Relaxed structures: P-3m1 HfS2(0001) on F-43m BeTe(110)

12 cells of HfS2(0001) on 6 of BeTe(110), with [1-210] along [001]; the film is strained by +3.7% and −4.8% in the plane and +0.9% along its normal. The learned potential PET-MAD placed the film on the substrate, for up to three pairs of terminations. DFT then relaxed up to 6 Å on each side of the interface, with the rest of the substrate held and the rest of the film rigid, and the same atoms of each slab alone.

The interface (60 Be, 48 Hf, 96 S and 60 Te atoms), relaxed in r2SCAN+rVV10:
264
Lattice="0 11.2897 0 -11.9745 0 0 0 0 56" pbc="T T F"
Te -11.969 1.301 6.892
Te -7.978 1.301 6.892
Te -3.986 1.301 6.892
Te -11.969 6.946 6.892
Te -7.978 6.946 6.892
Te -3.986 6.946 6.892
Be -9.974 2.413 7.533
Be -5.982 2.413 7.533
Be -1.991 2.413 7.533
Be -9.974 8.058 7.533
Be -5.982 8.058 7.533
Be -1.991 8.058 7.533
Be -11.972 0.013 8.974
Be -7.981 0.013 8.974
Be -3.989 0.013 8.974
Be -11.972 5.658 8.974
Be -7.981 5.658 8.974
Be -3.989 5.658 8.974
Te -9.976 4.237 9.056
Te -5.985 4.237 9.056
Te -1.993 4.237 9.056
Te -9.976 9.882 9.056
Te -5.985 9.882 9.056
Te -1.993 9.882 9.056
Te -11.973 1.399 11.021
Te -7.981 1.399 11.021
Te -3.99 1.399 11.021
Be -9.977 2.812 11.047
Be -5.985 2.812 11.047
Be -1.994 2.812 11.047
Te -11.973 7.044 11.021
Te -7.981 7.044 11.021
Te -3.99 7.044 11.021
Be -9.977 8.457 11.047
Be -5.985 8.457 11.047
Be -1.994 8.457 11.047
Be -7.983 0 13.017
Be -3.992 0 13.017
Be 0 0 13.017
Te -9.979 4.234 13.017
Te -5.987 4.234 13.017
Te -1.996 4.234 13.017
Be -7.983 5.645 13.017
Be -3.992 5.645 13.017
Be 0 5.645 13.017
Te -9.979 9.879 13.017
Te -5.987 9.879 13.017
Te -1.996 9.879 13.017
Te -7.983 1.411 15.013
Te -3.992 1.411 15.013
Te 0 1.411 15.013
Be -9.979 2.822 15.013
Be -5.987 2.822 15.013
Be -1.996 2.822 15.013
Te -7.983 7.056 15.013
Te -3.992 7.056 15.013
Te 0 7.056 15.013
Be -9.979 8.467 15.013
Be -5.987 8.467 15.013
Be -1.996 8.467 15.013
Be -7.983 0 17.009
Be -3.992 0 17.009
Be 0 0 17.009
Te -9.979 4.234 17.009
Te -5.987 4.234 17.009
Te -1.996 4.234 17.009
Be -7.983 5.645 17.009
Be -3.992 5.645 17.009
Be 0 5.645 17.009
Te -9.979 9.879 17.009
Te -5.987 9.879 17.009
Te -1.996 9.879 17.009
Te -7.983 1.411 19.004
Te -3.992 1.411 19.004
Te 0 1.411 19.004
Be -9.979 2.822 19.004
Be -5.987 2.822 19.004
Be -1.996 2.822 19.004
Te -7.983 7.056 19.004
Te -3.992 7.056 19.004
Te 0 7.056 19.004
Be -9.979 8.467 19.004
Be -5.987 8.467 19.004
Be -1.996 8.467 19.004
Te -9.983 4.223 21.004
Te -5.989 4.223 21.006
Te -1.997 4.223 21.002
Be -7.986 5.637 20.981
Be -3.994 5.637 20.98
Be -0.002 5.637 20.978
Te -9.98 9.868 21.005
Te -5.991 9.869 21.001
Te -1.999 9.867 21.006
Be -7.986 11.283 20.978
Be -3.994 11.282 20.98
Be -0.002 11.281 20.981
Te -7.991 1.425 22.973
Te -3.993 1.418 22.981
Te -0.004 1.412 22.984
Be -9.986 2.833 23.035
Be -5.992 2.829 23.038
Be -1.996 2.827 23.027
Te -7.987 7.059 22.983
Te -4 7.062 22.982
Te -0.001 7.069 22.972
Be -9.98 8.477 23.037
Be -5.995 8.475 23.028
Be -2.001 8.473 23.036
Be -11.971 5.268 24.505
Be -7.989 5.253 24.523
Be -4.007 5.254 24.517
Be -7.996 10.913 24.507
Be -3.989 10.899 24.514
Be -0.006 10.896 24.525
Te -9.989 4.126 25.116
Te -5.997 4.111 25.128
Te -1.994 4.139 25.093
Te -9.977 9.769 25.118
Te -6 9.786 25.096
Te -2 9.755 25.123
S -11.444 1.597 28.465
S -5.418 1.596 28.503
S -8.416 3.482 28.476
S -2.45 3.476 28.543
S -11.447 5.362 28.471
S -5.415 5.369 28.523
S -8.422 7.243 28.458
S -2.451 7.24 28.512
S -11.446 9.126 28.479
S -5.411 9.121 28.539
S -8.421 11.005 28.467
S -2.452 11.015 28.528
Hf -7.472 1.6 29.923
Hf -10.465 3.479 29.909
Hf -7.473 5.361 29.931
Hf -10.469 7.245 29.902
Hf -7.47 9.123 29.93
Hf -10.468 11.005 29.91
Hf -1.487 1.6 29.966
Hf -4.479 3.477 29.978
Hf -1.489 5.361 29.965
Hf -4.478 7.244 29.986
Hf -1.487 9.123 29.96
Hf -4.48 11.007 29.984
S -9.519 1.598 31.359
S -3.523 1.598 31.426
S -6.535 3.478 31.393
S -0.504 3.481 31.393
S -9.521 5.365 31.358
S -3.518 5.362 31.425
S -6.541 7.242 31.395
S -0.513 7.243 31.39
S -9.518 9.123 31.36
S -3.51 9.126 31.426
S -6.541 11.01 31.392
S -0.511 11.006 31.392
S -11.597 1.598 34.386
S -5.61 1.598 34.386
S -8.603 3.479 34.386
S -2.616 3.479 34.386
S -11.597 5.361 34.386
S -5.61 5.361 34.386
S -8.603 7.243 34.386
S -2.616 7.243 34.386
S -11.597 9.124 34.386
S -5.61 9.124 34.386
S -8.603 11.006 34.386
S -2.616 11.006 34.386
Hf -7.644 1.599 35.834
Hf -1.657 1.599 35.834
Hf -10.638 3.48 35.834
Hf -4.651 3.48 35.834
Hf -7.644 5.362 35.834
Hf -1.657 5.362 35.834
Hf -10.638 7.243 35.834
Hf -4.651 7.243 35.834
Hf -7.644 9.125 35.834
Hf -1.657 9.125 35.834
Hf -10.638 11.007 35.834
Hf -4.651 11.007 35.834
S -9.684 1.599 37.283
S -3.696 1.599 37.283
S -6.69 3.48 37.283
S -0.703 3.48 37.283
S -9.684 5.362 37.283
S -3.696 5.362 37.283
S -6.69 7.243 37.283
S -0.703 7.243 37.283
S -9.684 9.125 37.283
S -3.696 9.125 37.283
S -6.69 11.007 37.283
S -0.703 11.007 37.283
S -11.597 1.598 40.325
S -5.61 1.598 40.325
S -8.603 3.479 40.325
S -2.616 3.479 40.325
S -11.597 5.361 40.325
S -5.61 5.361 40.325
S -8.603 7.243 40.325
S -2.616 7.243 40.325
S -11.597 9.124 40.325
S -5.61 9.124 40.325
S -8.603 11.006 40.325
S -2.616 11.006 40.325
Hf -7.644 1.599 41.773
Hf -1.657 1.599 41.773
Hf -10.638 3.48 41.773
Hf -4.651 3.48 41.773
Hf -7.644 5.362 41.773
Hf -1.657 5.362 41.773
Hf -10.638 7.243 41.773
Hf -4.651 7.243 41.773
Hf -7.644 9.125 41.773
Hf -1.657 9.125 41.773
Hf -10.638 11.007 41.773
Hf -4.651 11.007 41.773
S -9.684 1.599 43.221
S -3.696 1.599 43.221
S -6.69 3.48 43.221
S -0.703 3.48 43.221
S -9.684 5.362 43.221
S -3.696 5.362 43.221
S -6.69 7.243 43.221
S -0.703 7.243 43.221
S -9.684 9.125 43.221
S -3.696 9.125 43.221
S -6.69 11.007 43.221
S -0.703 11.007 43.221
S -11.793 1.593 46.222
S -5.805 1.593 46.222
S -8.799 3.475 46.222
S -2.812 3.475 46.222
S -11.793 5.357 46.222
S -5.805 5.357 46.222
S -8.799 7.238 46.222
S -2.812 7.238 46.222
S -11.793 9.12 46.222
S -5.805 9.12 46.222
S -8.799 11.002 46.222
S -2.812 11.002 46.222
Hf -7.843 1.589 47.665
Hf -1.855 1.589 47.665
Hf -10.836 3.47 47.665
Hf -4.849 3.47 47.665
Hf -7.843 5.352 47.665
Hf -1.855 5.352 47.665
Hf -10.836 7.233 47.665
Hf -4.849 7.233 47.665
Hf -7.843 9.115 47.665
Hf -1.855 9.115 47.665
Hf -10.836 10.997 47.665
Hf -4.849 10.997 47.665
S -9.885 1.592 49.112
S -3.897 1.592 49.112
S -6.891 3.473 49.112
S -0.904 3.473 49.112
S -9.885 5.355 49.112
S -3.897 5.355 49.112
S -6.891 7.237 49.112
S -0.904 7.237 49.112
S -9.885 9.118 49.112
S -3.897 9.118 49.112
S -6.891 11 49.112
S -0.904 11 49.112

The strained slab of P-3m1 HfS2(0001) alone (48 Hf and 96 S atoms), relaxed in r2SCAN+rVV10:
144
Lattice="0 11.2897 0 -11.9745 0 0 0 0 34.56" pbc="T T F"
S -11.401 1.6 6.971
S -5.414 1.601 6.971
S -8.409 3.484 6.97
S -2.421 3.483 6.972
S -11.402 5.364 6.972
S -5.415 5.364 6.973
S -8.408 7.245 6.972
S -2.421 7.245 6.972
S -11.402 9.127 6.972
S -5.415 9.127 6.972
S -8.408 11.008 6.97
S -2.422 11.009 6.971
Hf -7.451 1.6 8.414
Hf -1.464 1.599 8.417
Hf -10.444 3.48 8.418
Hf -4.457 3.481 8.42
Hf -7.45 5.363 8.42
Hf -1.463 5.363 8.42
Hf -10.444 7.244 8.418
Hf -4.458 7.245 8.42
Hf -7.452 9.127 8.419
Hf -1.464 9.125 8.417
Hf -10.444 11.008 8.419
Hf -4.458 11.006 8.42
S -9.49 1.603 9.86
S -3.503 1.602 9.862
S -6.498 3.483 9.861
S -0.51 3.483 9.861
S -9.492 5.365 9.861
S -3.504 5.365 9.862
S -6.497 7.247 9.863
S -0.51 7.247 9.862
S -9.491 9.129 9.862
S -3.503 9.13 9.862
S -6.498 11.012 9.861
S -0.51 11.01 9.86
S -11.614 1.595 12.864
S -5.626 1.595 12.864
S -8.62 3.477 12.864
S -2.633 3.477 12.864
S -11.614 5.358 12.864
S -5.626 5.358 12.864
S -8.62 7.24 12.864
S -2.633 7.24 12.864
S -11.614 9.121 12.864
S -5.626 9.121 12.864
S -8.62 11.003 12.864
S -2.633 11.003 12.864
Hf -7.661 1.596 14.312
Hf -1.674 1.596 14.312
Hf -10.655 3.477 14.312
Hf -4.667 3.477 14.312
Hf -7.661 5.359 14.312
Hf -1.674 5.359 14.312
Hf -10.655 7.241 14.312
Hf -4.667 7.241 14.312
Hf -7.661 9.122 14.312
Hf -1.674 9.122 14.312
Hf -10.655 11.004 14.312
Hf -4.667 11.004 14.312
S -9.7 1.596 15.761
S -3.713 1.596 15.761
S -6.707 3.477 15.761
S -0.719 3.477 15.761
S -9.7 5.359 15.761
S -3.713 5.359 15.761
S -6.707 7.241 15.761
S -0.719 7.241 15.761
S -9.7 9.122 15.761
S -3.713 9.122 15.761
S -6.707 11.004 15.761
S -0.719 11.004 15.761
S -11.614 1.595 18.803
S -5.626 1.595 18.803
S -8.62 3.477 18.803
S -2.633 3.477 18.803
S -11.614 5.358 18.803
S -5.626 5.358 18.803
S -8.62 7.24 18.803
S -2.633 7.24 18.803
S -11.614 9.121 18.803
S -5.626 9.121 18.803
S -8.62 11.003 18.803
S -2.633 11.003 18.803
Hf -7.661 1.596 20.251
Hf -1.674 1.596 20.251
Hf -10.655 3.477 20.251
Hf -4.667 3.477 20.251
Hf -7.661 5.359 20.251
Hf -1.674 5.359 20.251
Hf -10.655 7.241 20.251
Hf -4.667 7.241 20.251
Hf -7.661 9.122 20.251
Hf -1.674 9.122 20.251
Hf -10.655 11.004 20.251
Hf -4.667 11.004 20.251
S -9.7 1.596 21.699
S -3.713 1.596 21.699
S -6.707 3.477 21.699
S -0.719 3.477 21.699
S -9.7 5.359 21.699
S -3.713 5.359 21.699
S -6.707 7.241 21.699
S -0.719 7.241 21.699
S -9.7 9.122 21.699
S -3.713 9.122 21.699
S -6.707 11.004 21.699
S -0.719 11.004 21.699
S -11.809 1.591 24.701
S -5.822 1.591 24.701
S -8.816 3.472 24.701
S -2.828 3.472 24.701
S -11.809 5.354 24.701
S -5.822 5.354 24.701
S -8.816 7.236 24.701
S -2.828 7.236 24.701
S -11.809 9.117 24.701
S -5.822 9.117 24.701
S -8.816 10.999 24.701
S -2.828 10.999 24.701
Hf -7.859 1.586 26.143
Hf -1.872 1.586 26.143
Hf -10.853 3.467 26.143
Hf -4.866 3.467 26.143
Hf -7.859 5.349 26.143
Hf -1.872 5.349 26.143
Hf -10.853 7.231 26.143
Hf -4.866 7.231 26.143
Hf -7.859 9.112 26.143
Hf -1.872 9.112 26.143
Hf -10.853 10.994 26.143
Hf -4.866 10.994 26.143
S -9.901 1.589 27.59
S -3.914 1.589 27.59
S -6.908 3.471 27.59
S -0.921 3.471 27.59
S -9.901 5.352 27.59
S -3.914 5.352 27.59
S -6.908 7.234 27.59
S -0.921 7.234 27.59
S -9.901 9.116 27.59
S -3.914 9.116 27.59
S -6.908 10.997 27.59
S -0.921 10.997 27.59
